Relaxed point defects in Cd2Ge2AsP3 (C2)

Each is one defect in a periodic cell, named by the atoms that it adds and removes. Nearby atoms may have rearranged, and its site needn't be the most stable one. Unless it was free, the lattice is the bulk crystal's, which may come from another functional.

One interstitial H atom (As6Cd12Ge12HP18, charge +1), loosely relaxed in r2SCAN:
49
Lattice="3.4772 -8.6948 5.157 3.4772 8.6948 5.157 -5.4028 0 10.3418" pbc="T T T"
P 1.185 -1.516 3.715
P 1.195 4.33 3.754
Cd -0.727 -0.008 4.525
Cd 1.556 -2.91 5.849
Cd 1.565 2.898 5.866
P -0.352 1.382 6.647
Ge 4.064 -0.085 7.147
Ge 4.067 5.722 7.134
Ge 3.956 -5.777 7.207
P 2.178 -1.314 7.74
P 2.17 4.509 7.747
P 2.151 -7.109 7.781
Ge 0.295 -0.09 8.347
Ge 0.269 -5.875 8.373
Ge 0.287 5.737 8.369
P -1.403 -1.635 8.832
P -1.5 4.306 8.843
P 4.681 1.374 8.869
Cd -3.469 -0.3 9.143
Cd 2.744 2.872 9.626
Cd 2.753 -2.848 9.686
As 0.827 -4.534 10.322
As 0.797 1.224 10.321
As 0.808 7.034 10.348
Cd -1.122 2.895 10.934
Cd 5.046 0.018 11.011
Cd -1.126 -2.925 11.055
H -3.686 0.607 11.174
P 3.129 -1.486 11.819
P 3.139 4.229 11.764
P -3.061 1.51 12.023
Ge 1.37 -5.852 12.277
Ge 1.342 -0.063 12.307
Ge 1.363 5.644 12.255
P -0.543 -7.045 12.878
P -0.543 -1.298 12.923
P -0.554 4.454 12.903
Ge -2.421 5.719 13.529
Ge -2.441 -5.872 13.572
Ge -2.409 -0.115 13.654
P 1.964 1.401 14.026
Cd 0.073 -2.884 14.83
Cd 0.063 2.916 14.841
As -1.876 -4.533 15.519
As -1.89 7.051 15.507
As -1.872 1.262 15.556
Cd 2.339 0.012 16.138
P 0.438 -1.507 16.971
P 0.425 4.277 16.993

One interstitial H atom (As6Cd12Ge12HP18, charge -1), relaxed in r2SCAN:
49
Lattice="3.4772 -8.6948 5.157 3.4772 8.6948 5.157 -5.4028 0 10.3418" pbc="T T T"
P 1.2 -1.505 3.659
P 1.13 4.299 3.689
Cd -0.662 0.039 4.475
As 3.394 7.016 5.117
As 3.395 -4.535 5.17
As 3.443 1.184 5.224
Cd 1.534 2.882 5.809
Cd 1.501 -2.811 5.872
P -0.409 1.388 6.649
Ge 4.004 -5.854 7.117
Ge 4.15 -0.278 7.136
Ge 3.987 5.737 7.098
P 2.128 -7.102 7.727
P 2.104 4.499 7.716
P 2.07 -1.229 7.766
Ge 0.244 -5.87 8.352
Ge 0.171 -0.09 8.378
Ge 0.24 5.746 8.36
P 4.546 1.425 8.796
P -1.63 -1.498 8.876
P -1.543 4.29 8.854
Cd 2.673 -2.861 9.614
Cd -3.556 -0.003 9.67
Cd 2.696 2.951 9.66
As 0.763 -4.553 10.327
As 0.765 1.252 10.324
As 0.921 7.029 10.318
Cd 4.959 0.066 10.922
Cd -1.202 -2.898 10.977
Cd -1.165 2.91 11.015
H -1.378 5.98 11.191
P 3.089 -1.504 11.776
P -3.11 1.405 11.777
P 3.101 4.306 11.805
Ge 1.309 -5.866 12.298
Ge 1.316 -0.074 12.283
Ge 1.307 5.688 12.324
P -0.607 -7.046 12.943
P -0.602 -1.267 12.862
P -0.476 4.343 13.02
Ge -2.458 -0.022 13.529
Ge -2.387 5.584 13.524
Ge -2.545 -5.86 13.558
P 1.978 1.366 14.015
Cd -0.11 -2.966 14.67
Cd 0.025 2.761 14.931
Cd 2.489 0.074 16.154
P 0.966 -1.906 16.707
P 0.37 4.295 16.97

One interstitial H atom (As6Cd12Ge12HP18, atomic moments summing to 0.6 μB), loosely relaxed in r2SCAN:
49
Lattice="3.4772 -8.6948 5.157 3.4772 8.6948 5.157 -5.4028 0 10.3418" pbc="T T T"
P 1.194 -1.517 3.663
P 1.16 4.27 3.683
Cd -0.687 0.013 4.475
As 3.446 1.256 5.13
As 3.445 7.022 5.142
As 3.401 -4.557 5.174
Cd 1.493 -2.853 5.845
Cd 1.497 2.902 5.836
P -0.402 1.373 6.642
Ge 4.007 -5.882 7.114
Ge 3.985 -0.077 7.083
Ge 3.999 5.717 7.109
P 2.131 -7.119 7.731
P 2.103 -1.291 7.747
P 2.123 4.476 7.74
Ge 0.257 -5.875 8.36
Ge 0.215 -0.078 8.374
Ge 0.249 5.727 8.37
P 4.621 1.384 8.813
P -1.562 -1.515 8.868
P -1.535 4.281 8.851
Cd 2.724 -2.89 9.634
Cd -3.493 -0.023 9.665
Cd 2.714 2.906 9.662
As 0.785 -4.55 10.325
As 0.776 1.246 10.331
As 0.878 7.034 10.323
Cd -1.176 -2.908 10.993
Cd 4.99 0.014 10.959
Cd -1.161 2.912 11.006
P 3.098 -1.523 11.787
P -3.094 1.394 11.777
P 3.096 4.282 11.8
Ge 1.317 -5.871 12.293
Ge 1.327 -0.086 12.286
Ge 1.316 5.7 12.309
P -0.575 -7.076 12.948
P -0.577 -1.287 12.886
P -0.498 4.39 12.981
Ge -2.489 -5.866 13.538
Ge -2.46 -0.06 13.5
Ge -2.393 5.615 13.557
P 1.986 1.358 14.012
Cd -0.103 -2.992 14.688
Cd 0.074 2.816 14.879
Cd 2.459 0.067 16.165
H 1.814 -2.554 16.324
P 0.745 -1.763 16.819
P 0.383 4.285 16.968

One interstitial Na atom (As6Cd12Ge12NaP18, charge -1), loosely relaxed in r2SCAN:
49
Lattice="3.4772 -8.6948 5.157 3.4772 8.6948 5.157 -5.4028 0 10.3418" pbc="T T T"
Ge 0.764 2.141 3.133
P 1.144 -1.495 3.662
P 1.244 4.399 3.711
Cd -0.85 -0.028 4.472
As 3.453 1.2 5.147
As 3.51 -4.626 5.232
Na 3.487 -7.311 5.385
Cd 1.633 -2.925 5.748
Cd 1.581 2.986 5.885
P -0.359 1.385 6.612
Ge 4.052 -0.062 7.102
Ge 3.999 5.777 7.09
P 1.933 -7.224 7.652
P 2.175 -1.316 7.706
P 2.155 4.53 7.804
Ge 0.173 -5.949 8.313
Ge 0.312 -0.072 8.323
Ge 0.22 5.693 8.393
P -1.414 -1.572 8.808
P 4.683 1.446 8.781
P -1.534 4.251 8.873
Cd 2.677 -2.988 9.568
Cd -3.201 -0.068 9.649
Cd 2.765 2.883 9.682
As 0.765 -4.649 10.293
As 0.794 1.224 10.329
As 0.713 7.044 10.348
Cd 4.692 -0.167 10.921
Cd -1.12 -2.946 10.976
Cd -1.153 2.902 11.012
P 2.92 -1.671 11.787
P 3.122 4.301 11.788
P -2.989 1.352 11.883
Ge 1.33 -5.908 12.305
Ge 1.265 -0.118 12.302
Ge 1.324 5.694 12.256
P -0.545 -1.418 12.923
P -0.574 4.525 12.906
P -0.583 -7.066 12.962
Ge -2.448 -5.638 13.473
Ge -2.39 -0.171 13.515
Ge -2.426 5.82 13.509
P 1.857 1.373 14.005
Cd -0.079 2.863 14.767
Cd -0.043 -2.984 14.857
As -1.917 7.149 15.482
Cd 2.301 0.094 16.179
P 0.333 4.335 16.82
P 0.427 -1.465 16.909

One interstitial Na atom (As12Cd24Ge24NaP36, charge +1), relaxed in r2SCAN:
97
Lattice="0.7758 8.6948 10.3279 -0.7758 8.6948 -10.3279 -12.3572 5.7965 0.0278" pbc="T T T"
P -2.138 10.257 -7.747
P -8.307 13.173 -7.727
Ge -4.018 11.504 -7.134
Ge -10.2 14.41 -7.136
P -5.808 10.073 -6.639
P -11.97 12.974 -6.613
Cd -1.526 8.683 -5.83
Cd -7.718 11.584 -5.821
As -3.474 7.031 -5.152
As -3.496 12.817 -5.158
As -9.666 15.725 -5.181
As -9.65 9.925 -5.141
Cd -5.367 8.744 -4.491
Cd -11.605 11.581 -4.48
Cd -5.423 14.487 -4.483
Cd -11.6 17.353 -4.44
P -1.158 4.278 -3.694
P -1.176 10.075 -3.69
P -7.338 12.978 -3.689
P -7.275 7.293 -3.516
Ge -2.933 5.714 -3.185
Ge -2.941 11.528 -3.181
Ge -9.141 14.395 -3.238
Ge -9.147 8.651 -3.14
P -4.818 4.483 -2.56
P -11.011 7.377 -2.555
P -11.014 13.176 -2.568
P -4.822 16.074 -2.575
P -11.011 18.997 -2.578
P -4.823 10.299 -2.546
Ge -0.543 2.817 -1.971
Ge -0.542 8.616 -1.977
Ge -6.726 11.527 -1.957
Ge -0.535 14.436 -1.973
Ge -6.689 17.346 -1.993
Ge -6.693 5.705 -1.895
P -8.557 15.984 -1.616
P -2.307 7.172 -1.464
P -2.309 12.994 -1.469
P -8.51 10.109 -1.427
Cd -4.234 2.884 -0.651
Cd -4.237 8.656 -0.685
Cd -10.439 11.592 -0.653
Cd -4.238 14.48 -0.665
Cd -10.418 5.789 -0.647
Cd -10.462 17.437 -0.64
As -0.013 4.133 -0.003
As -6.199 12.844 0.019
As -12.347 15.717 0.023
As -6.189 18.618 0.01
As -12.35 21.524 0.033
As -6.172 7.03 0.053
Cd -8.252 14.662 0.445
Cd -1.957 5.781 0.672
Cd -8.132 8.678 0.68
Cd -1.908 11.609 0.658
Cd -1.945 17.375 0.659
Cd -8.12 20.282 0.69
P -3.868 4.275 1.484
P -10.047 7.179 1.479
P -3.79 10.033 1.453
P -10.072 12.967 1.493
P -3.854 15.868 1.469
P -10.026 18.767 1.506
Ge -5.64 5.71 2.005
Ge -11.845 8.589 1.974
Ge -5.544 11.436 1.953
Ge -11.838 14.419 2.007
Ge -5.64 17.291 1.968
Ge -11.815 20.204 1.998
P -1.35 7.366 2.586
P -7.525 10.256 2.599
Na -7.529 13.189 2.602
P -1.34 13.173 2.592
P -7.529 16.034 2.6
Ge -3.227 8.597 3.221
Ge -9.512 11.429 3.247
Ge -3.215 14.427 3.196
Ge -9.418 17.294 3.227
P -5.016 7.18 3.717
P -11.266 10.025 3.742
P -4.983 12.978 3.707
P -11.205 15.873 3.727
Cd -0.795 5.792 4.517
Cd -6.93 8.677 4.52
Cd -0.758 11.585 4.505
Cd -6.811 14.661 4.758
As -2.7 9.934 5.169
As -8.864 12.843 5.18
Cd -4.627 11.601 5.852
Cd -10.824 14.484 5.86
P -0.387 7.19 6.632
P -6.55 10.11 6.624
Ge -2.165 8.623 7.136
Ge -8.333 11.529 7.156
P -1.544 10.078 8.862
P -7.72 12.984 8.886

One interstitial Na atom (As12Cd24Ge24NaP36, atomic moments summing to 0.6 μB), relaxed in r2SCAN:
97
Lattice="0.7758 8.6948 10.3279 -0.7758 8.6948 -10.3279 -12.3572 5.7965 0.0278" pbc="T T T"
P -2.179 10.216 -7.752
P -8.299 13.183 -7.721
Ge -4.04 11.482 -7.129
Ge -10.193 14.417 -7.124
P -5.828 10.05 -6.637
P -11.957 12.977 -6.597
Cd -1.517 8.687 -5.819
Cd -7.724 11.576 -5.821
As -9.651 15.743 -5.178
As -3.457 7.038 -5.143
As -9.647 9.902 -5.143
As -3.57 12.79 -5.138
Cd -5.363 8.733 -4.485
Cd -11.598 11.56 -4.474
Cd -5.47 14.515 -4.5
Cd -11.611 17.337 -4.429
P -1.157 4.261 -3.687
P -1.181 10.061 -3.668
P -7.355 12.973 -3.692
P -7.275 7.285 -3.525
Ge -2.929 5.703 -3.188
Ge -2.953 11.513 -3.171
Ge -9.148 14.4 -3.236
Ge -9.143 8.642 -3.129
P -4.82 4.477 -2.558
P -11.013 13.163 -2.57
P -4.814 16.071 -2.587
P -11.007 18.999 -2.579
P -11.007 7.366 -2.547
P -4.828 10.28 -2.536
Ge -0.531 2.811 -1.958
Ge -0.538 8.599 -1.964
Ge -6.719 11.531 -1.953
Ge -0.53 14.44 -1.979
Ge -6.68 17.338 -2.002
Ge -6.69 5.713 -1.89
P -8.54 15.976 -1.609
P -2.302 7.147 -1.46
P -2.306 13.003 -1.478
P -8.5 10.105 -1.424
Cd -4.219 8.641 -0.674
Cd -4.259 14.465 -0.678
Cd -10.423 17.449 -0.651
Cd -4.242 2.872 -0.65
Cd -10.397 5.809 -0.619
Cd -10.427 11.597 -0.632
As -12.349 9.907 0.045
As -6.191 12.819 0.025
As -12.287 15.709 0.004
As -6.191 18.602 0.013
As -12.337 21.525 0.032
As -6.181 7.043 0.062
Cd -8.252 14.615 0.448
Cd -1.795 11.642 0.634
Cd -1.958 17.351 0.64
Cd -1.94 5.757 0.68
Cd -8.119 8.722 0.726
Cd -8.107 20.283 0.696
P -3.616 10.016 1.391
P -3.866 4.262 1.482
P -10.047 7.203 1.512
P -10.081 12.951 1.519
P -3.86 15.85 1.46
P -10.018 18.768 1.51
Ge -5.455 11.351 1.927
Ge -5.629 5.712 2.003
Ge -11.889 8.566 2.018
Ge -11.822 14.411 1.997
Ge -5.65 17.264 1.969
Ge -11.8 20.214 2.008
P -1.319 7.339 2.592
P -7.523 10.325 2.599
Na -7.527 13.101 2.604
P -1.326 13.192 2.599
P -7.533 16 2.599
Ge -3.183 8.591 3.174
Ge -3.216 14.431 3.208
Ge -9.414 17.273 3.22
Ge -9.599 11.336 3.272
P -5.008 7.209 3.688
P -4.961 12.969 3.68
P -11.207 15.866 3.729
P -11.432 9.975 3.809
Cd -6.939 8.724 4.478
Cd -0.765 11.576 4.502
Cd -0.888 5.786 4.555
Cd -6.81 14.619 4.751
As -2.717 9.926 5.15
As -8.87 12.822 5.17
Cd -4.643 11.61 5.832
Cd -10.8 14.475 5.859
P -0.385 7.201 6.629
P -6.56 10.108 6.63
Ge -2.168 8.629 7.124
Ge -8.338 11.544 7.151
P -1.543 10.076 8.854
P -7.713 12.984 8.895

One interstitial S atom (As6Cd12Ge12P18S, charge -2), loosely relaxed in r2SCAN:
49
Lattice="3.4772 -8.6948 5.157 3.4772 8.6948 5.157 -5.4028 0 10.3418" pbc="T T T"
P 1.805 3.881 3.379
P 1.221 -1.529 3.787
Cd -0.751 -0.018 4.453
As 3.479 -4.736 5.212
Cd 1.499 3.003 5.739
Cd 1.693 -2.925 5.921
P -0.436 1.501 6.531
P -0.273 -4.434 6.561
Ge 4.043 -0.078 7.061
Ge 3.943 -6.22 7.161
Ge 3.993 5.789 7.18
P 1.93 -7.377 7.603
P 2.087 4.526 7.705
P 2.072 -1.156 7.758
S 3.769 -3.395 8.223
Ge 0.225 -5.981 8.252
Ge 0.242 0.105 8.278
Ge 0.192 5.719 8.356
P -1.387 -1.499 8.752
P 4.608 1.428 8.751
P -1.568 4.271 8.864
Cd -3.264 -0.028 9.544
Cd 2.68 2.892 9.609
Cd 2.045 -2.802 9.87
As 0.417 -4.71 10.32
As 0.663 1.331 10.347
As 0.79 7.044 10.3
Cd 4.841 -0.134 10.75
Cd -1.325 -2.78 11.011
Cd -1.3 3.037 11.165
P -3.02 1.223 11.699
P 2.974 -1.527 11.791
Ge 1.457 5.7 12.215
Ge 1.236 -5.86 12.279
Ge 1.233 -0.067 12.275
P -0.581 -7.161 12.873
P -0.435 4.66 12.917
P -0.557 -1.385 12.989
Ge -2.435 -5.865 13.503
Ge -2.431 -0.106 13.499
Ge -2.304 5.87 13.737
P 1.857 1.41 13.959
Cd -0.039 2.959 14.762
Cd -0.012 -2.979 14.995
As -1.948 1.256 15.461
As -1.773 7.273 15.65
Cd 2.287 0.022 16.059
P 0.304 4.31 16.947
P 0.482 -1.47 17.022

One interstitial S atom (As6Cd12Ge12P18S), relaxed in r2SCAN:
49
Lattice="3.4772 -8.6948 5.157 3.4772 8.6948 5.157 -5.4028 0 10.3418" pbc="T T T"
P 1.176 -1.529 3.659
Cd -0.745 -0.019 4.397
Cd 1.688 -2.896 5.763
Cd 1.424 2.66 5.986
P -0.219 -4.405 6.551
P -0.515 1.243 6.645
Ge 3.794 -6.076 7.087
Ge 4.053 -0.06 7.075
Ge 4.02 5.714 7.071
P 1.935 -7.32 7.6
P 2.111 4.479 7.643
P 2.159 -1.277 7.686
Ge 0.214 -5.928 8.285
Ge 0.241 5.686 8.316
Ge 0.275 -0.072 8.381
P 4.62 1.395 8.799
P -1.507 4.232 8.83
P -1.441 -1.533 8.855
P 4.037 -4.814 9.007
Cd 2.53 -2.862 9.607
Cd 2.707 2.927 9.601
Cd -3.273 0.114 9.668
As 0.804 7.057 10.243
As 0.685 -4.626 10.279
As 0.758 1.286 10.326
Cd 4.872 -0.151 10.812
Cd -1.202 -2.929 10.991
Cd -1.17 3.01 11.084
P 3.001 -1.588 11.752
P -3.078 1.444 11.836
Ge 1.282 -0.095 12.248
Ge 1.571 5.797 12.175
Ge 1.281 -5.902 12.261
P -0.264 4.657 12.835
P -0.589 -7.136 12.88
P -0.585 -1.337 12.891
Ge -2.459 -5.887 13.516
Ge -2.46 -0.085 13.499
Ge -1.993 6.088 13.457
P 1.887 1.39 13.945
S -2.801 4.091 13.953
Cd 0.072 -2.94 14.785
Cd 0.028 2.959 14.772
As -1.853 -4.628 15.489
As -1.908 1.239 15.462
As -1.774 7.229 15.547
Cd 2.34 0.04 16.064
P 0.434 -1.478 16.883
P 0.38 4.265 16.944

One interstitial S atom (As6Cd12Ge12P18S, charge -1, atomic moments summing to 0.5 μB), relaxed in r2SCAN:
49
Lattice="3.4772 -8.6948 5.157 3.4772 8.6948 5.157 -5.4028 0 10.3418" pbc="T T T"
P 1.198 -1.525 3.716
Cd -0.763 -0.05 4.427
As 3.422 1.341 5.089
Cd 1.751 -2.894 5.802
Cd 1.343 2.756 5.917
P -0.143 -4.432 6.548
P -0.526 1.269 6.647
Ge 3.99 -0.016 6.997
Ge 3.818 -6.058 7.092
Ge 3.998 5.729 7.126
P 1.975 -7.324 7.62
P 2.133 -1.237 7.693
P 2.097 4.457 7.676
Ge 0.244 -5.947 8.297
Ge 0.233 5.678 8.331
Ge 0.232 -0.08 8.38
P -1.491 -1.545 8.825
P 4.609 1.376 8.778
P -1.54 4.247 8.842
P 4.108 -4.702 8.939
Cd 2.529 -2.833 9.601
Cd 2.72 2.902 9.617
Cd -3.348 0.076 9.688
As 0.683 -4.615 10.284
As 0.756 1.268 10.321
As 0.786 7.018 10.279
Cd 4.891 -0.147 10.813
Cd -1.237 -2.913 10.974
Cd -1.153 2.978 11.058
P 3.007 -1.584 11.761
P -3.08 1.443 11.826
Ge 1.6 5.71 12.17
Ge 1.254 -5.898 12.272
Ge 1.283 -0.097 12.257
P -0.157 4.487 12.844
P -0.61 -7.147 12.88
P -0.607 -1.319 12.873
Ge -1.783 6.173 13.37
Ge -2.474 -5.895 13.519
Ge -2.471 -0.057 13.508
S -2.737 4.184 13.827
P 1.945 1.34 13.973
Cd 0.055 -2.892 14.785
Cd 0.087 2.895 14.823
As -1.831 -4.639 15.477
As -1.806 7.17 15.59
Cd 2.274 -0.026 16.108
P 0.32 -1.468 16.887
P 0.362 4.274 16.97

One interstitial F atom (As6Cd12FGe12P18, charge +1), loosely relaxed in r2SCAN:
49
Lattice="3.4772 -8.6948 5.157 3.4772 8.6948 5.157 -5.4028 0 10.3418" pbc="T T T"
P 1.438 4.027 3.506
P 1.167 -1.529 3.677
Cd -0.758 -0.037 4.475
As 3.445 7.006 5.127
Cd 1.563 -2.908 5.824
Cd 1.5 2.861 5.862
P -0.459 1.406 6.592
Ge 4.06 -6.049 6.944
Ge 3.994 -0.061 7.128
Ge 3.994 5.714 7.109
P 2.155 -7.145 7.716
P 2.053 -1.242 7.692
P 2.097 4.497 7.703
Ge 0.272 -5.871 8.3
Ge 0.19 -0.01 8.317
Ge 0.221 5.711 8.363
F 3.648 -3.585 8.552
P -1.518 -1.521 8.825
P 4.626 1.414 8.824
P -1.559 4.286 8.835
Cd -3.477 -0.077 9.59
Cd 2.71 2.921 9.613
Cd 2.083 -2.482 9.899
As 0.692 -4.597 10.316
As 0.787 1.259 10.305
As 0.764 7.033 10.317
Cd 5.005 0.007 10.926
Cd -1.153 2.891 10.948
Cd -1.223 -2.884 10.999
P -3.01 1.278 11.718
P 3.125 4.282 11.745
P 3.09 -1.413 11.883
Ge 1.261 -5.866 12.285
Ge 1.283 -0.009 12.327
Ge 1.363 5.71 12.257
P -0.598 -7.122 12.9
P -0.558 -1.316 12.905
P -0.499 4.455 12.859
Ge -2.323 5.731 13.448
Ge -2.467 -5.872 13.501
Ge -2.453 -0.115 13.512
P 1.951 1.438 14.021
Cd 0.025 -2.898 14.808
Cd 0.026 2.91 14.828
As -1.914 -4.565 15.464
As -1.933 1.242 15.467
Cd 2.297 -0.001 16.132
P 0.362 -1.513 16.942
P 0.362 4.29 16.951

One interstitial F atom (As12Cd24FGe24P36, charge -1), loosely relaxed in r2SCAN:
97
Lattice="0.7758 8.6948 10.3279 -0.7758 8.6948 -10.3279 -12.3572 5.7965 0.0278" pbc="T T T"
P -2.101 10.285 -7.759
P -8.306 13.165 -7.727
Ge -3.991 11.5 -7.129
Ge -10.197 14.4 -7.11
P -5.784 10.078 -6.62
P -11.973 12.964 -6.599
Cd -1.524 8.706 -5.845
Cd -7.705 11.582 -5.818
As -3.465 7.051 -5.154
As -3.478 12.826 -5.159
As -9.649 9.931 -5.145
As -9.652 15.731 -5.144
Cd -5.429 8.683 -4.482
Cd -11.597 11.575 -4.464
Cd -5.422 14.479 -4.491
Cd -11.595 17.386 -4.45
P -1.17 4.281 -3.699
P -7.337 7.16 -3.696
P -1.156 10.078 -3.687
P -7.339 12.983 -3.686
Ge -2.942 5.722 -3.192
Ge -9.106 8.61 -3.183
Ge -2.939 11.513 -3.193
Ge -9.125 14.415 -3.18
P -4.822 4.475 -2.58
P -11.001 7.374 -2.566
P -4.822 10.278 -2.577
P -11.004 13.177 -2.565
P -4.832 16.066 -2.577
P -10.994 18.985 -2.552
Ge -0.557 2.799 -1.991
Ge -6.708 5.713 -1.963
Ge -0.527 8.617 -1.97
Ge -6.71 11.515 -1.971
Ge -0.53 14.418 -1.973
Ge -6.708 17.319 -1.95
P -2.318 7.191 -1.472
P -8.469 10.072 -1.482
P -2.321 12.991 -1.479
P -8.486 15.879 -1.457
Cd -4.23 2.892 -0.661
Cd -4.243 8.689 -0.66
Cd -10.446 11.549 -0.653
Cd -4.255 14.477 -0.657
Cd -10.402 17.389 -0.651
Cd -10.401 5.802 -0.637
As -0.081 4.119 -0.041
As -6.172 7.019 0.006
As -6.19 12.824 0.017
As -12.353 15.746 0.022
As -0.002 15.74 -0.004
As -6.179 18.628 0.023
Cd -1.967 5.801 0.672
Cd -8.062 8.726 0.721
Cd -1.936 11.603 0.653
Cd -8.125 14.499 0.691
Cd -1.951 17.395 0.675
Cd -8.125 20.292 0.67
F -9.876 10.194 1.301
P -3.865 4.271 1.484
P -10.005 7.158 1.504
P -3.828 10.078 1.47
P -10.074 13.051 1.457
P -3.868 15.881 1.474
P -10.039 18.78 1.489
Ge -5.647 5.705 1.977
Ge -11.778 8.649 1.974
Ge -5.592 11.525 1.989
Ge -11.823 14.456 2.011
Ge -5.651 17.311 1.993
Ge -11.825 20.216 1.99
P -1.336 7.383 2.582
P -1.354 13.185 2.575
P -7.527 16.069 2.617
P -7.395 10.266 2.669
Ge -9.45 11.381 3.017
Ge -3.222 8.612 3.193
Ge -3.227 14.436 3.203
Ge -9.414 17.319 3.214
P -4.996 7.167 3.693
P -4.996 13.001 3.702
P -11.199 15.901 3.744
P -11.233 10.064 3.764
Cd -0.761 5.8 4.51
Cd -0.773 11.599 4.493
Cd -6.987 14.426 4.522
Cd -6.89 8.665 4.567
As -8.919 12.741 5.083
As -2.706 9.926 5.164
Cd -4.649 11.588 5.827
Cd -10.757 14.455 5.848
P -0.369 7.191 6.635
P -6.562 10.095 6.673
Ge -2.17 8.601 7.127
Ge -8.358 11.549 7.112
P -1.556 10.061 8.844
P -7.718 12.98 8.861

One interstitial F atom (As12Cd24FGe24P36, atomic moments summing to 0.5 μB), relaxed in r2SCAN:
97
Lattice="0.7758 8.6948 10.3279 -0.7758 8.6948 -10.3279 -12.3572 5.7965 0.0278" pbc="T T T"
P -2.131 10.198 -7.771
P -8.273 13.159 -7.707
Ge -3.989 11.479 -7.165
Ge -10.171 14.398 -7.132
P -5.776 10.065 -6.633
P -11.947 12.969 -6.605
Cd -1.513 8.669 -5.829
Cd -7.684 11.568 -5.806
As -3.466 7.033 -5.155
As -9.709 15.749 -5.155
As -9.642 9.929 -5.141
As -3.546 12.752 -5.143
Cd -5.408 8.692 -4.488
Cd -11.587 11.585 -4.464
Cd -5.465 14.485 -4.482
Cd -11.687 17.428 -4.432
P -1.155 4.283 -3.707
P -7.324 7.195 -3.666
P -1.174 10.06 -3.682
P -7.353 12.968 -3.671
Ge -2.933 5.714 -3.189
Ge -9.117 8.615 -3.169
Ge -2.952 11.487 -3.167
Ge -9.134 14.415 -3.191
P -4.823 4.483 -2.575
P -11.003 7.374 -2.571
P -4.834 10.259 -2.553
P -4.823 16.078 -2.58
P -10.996 18.986 -2.554
P -11.003 13.167 -2.545
Ge -0.528 2.826 -1.985
Ge -6.702 5.722 -1.955
Ge -0.53 8.603 -1.958
Ge -0.538 14.401 -1.955
Ge -6.716 17.313 -1.967
Ge -6.721 11.508 -1.948
P -2.304 7.163 -1.454
P -2.322 12.971 -1.468
P -8.496 15.88 -1.468
P -8.499 10.074 -1.442
Cd -4.248 2.909 -0.651
Cd -10.404 5.712 -0.732
Cd -4.227 8.663 -0.654
Cd -4.246 14.475 -0.674
Cd -10.417 11.572 -0.625
Cd -10.404 17.382 -0.644
As -6.175 7.024 0.024
As -12.35 9.888 0.025
As -6.197 12.847 0
As -12.341 15.72 0.032
As -0.006 15.716 -0.001
As -6.176 18.617 0.01
Cd -1.983 17.344 0.635
Cd -1.912 5.765 0.691
Cd -8.13 8.684 0.703
Cd -1.913 11.592 0.669
Cd -8.144 14.502 0.67
Cd -8.109 20.285 0.702
P -9.997 7.053 1.392
P -3.853 10.112 1.443
P -3.846 4.28 1.483
P -10.036 12.982 1.492
P -3.88 15.847 1.467
P -10.028 18.772 1.49
Ge -11.791 8.444 1.892
Ge -5.628 5.714 1.989
Ge -5.613 11.541 1.958
Ge -11.82 14.406 2.011
Ge -5.64 17.302 1.977
Ge -11.805 20.209 2.001
P -1.409 7.427 2.572
P -7.459 10.291 2.583
P -1.337 13.183 2.581
P -7.525 16.07 2.595
Ge -3.271 8.68 3.178
Ge -9.304 11.556 3.211
Ge -3.226 14.415 3.2
Ge -9.407 17.313 3.216
F -12.076 10.911 3.298
P -10.756 9.734 3.553
P -5.019 7.198 3.7
P -4.997 12.981 3.7
P -11.199 15.887 3.712
Cd -6.962 8.668 4.497
Cd -0.759 11.593 4.493
Cd -6.888 14.514 4.518
Cd -1.233 6.067 4.71
As -2.704 9.953 5.172
As -8.82 12.862 5.2
Cd -4.656 11.596 5.843
Cd -10.786 14.493 5.822
P -6.555 10.062 6.625
P -0.354 7.262 6.715
Ge -8.315 11.51 7.141
Ge -2.178 8.664 7.167
P -1.552 10.118 8.877
P -7.681 12.947 8.87

One interstitial Al atom (AlAs6Cd12Ge12P18, charge +3), relaxed in r2SCAN:
49
Lattice="3.4772 -8.6948 5.157 3.4772 8.6948 5.157 -5.4028 0 10.3418" pbc="T T T"
P 1.158 -1.514 3.671
Cd -0.795 -0.068 4.488
As 3.435 1.324 5.117
As 3.487 7.074 5.185
Cd 1.372 -2.94 5.719
Cd 1.452 2.883 5.916
P -0.432 1.318 6.608
Al 3.845 -2.924 7.036
Ge 4.042 -6.055 7.135
Ge 4.005 0.127 7.142
Ge 4.006 5.716 7.115
P 2.119 4.505 7.724
P 2.112 -7.158 7.76
P 2.213 -1.282 7.764
Ge 0.254 -5.885 8.359
Ge 0.162 -0.111 8.367
Ge 0.242 5.706 8.368
P 4.63 -4.372 8.745
P -1.474 4.202 8.843
P -1.557 -1.558 8.869
P 4.643 1.478 8.909
Cd -3.443 -0.012 9.646
Cd 2.664 2.932 9.638
Cd 2.624 -2.874 9.848
As 0.745 -4.583 10.335
As 0.798 1.199 10.299
As 0.738 7.006 10.344
Cd -1.152 -2.883 11.02
Cd 5.003 0.002 10.977
Cd -1.153 2.842 10.991
P -3.035 1.307 11.809
P 3.068 4.254 11.797
P 3.113 -1.47 11.86
Ge 1.298 -5.914 12.278
Ge 1.308 -0.071 12.296
Ge 1.305 5.703 12.294
P -0.612 -7.112 12.928
P -0.557 -1.311 12.923
P -0.557 4.452 12.885
Ge -2.488 -5.839 13.448
Ge -2.439 -0.112 13.56
Ge -2.328 5.728 13.596
P 1.921 1.415 13.99
Cd 0.158 -2.932 14.694
Cd 0.034 2.913 14.825
As -1.809 -4.621 15.538
Cd 2.362 0.05 16.091
P 0.388 4.326 16.933
P 0.302 -1.511 17.008
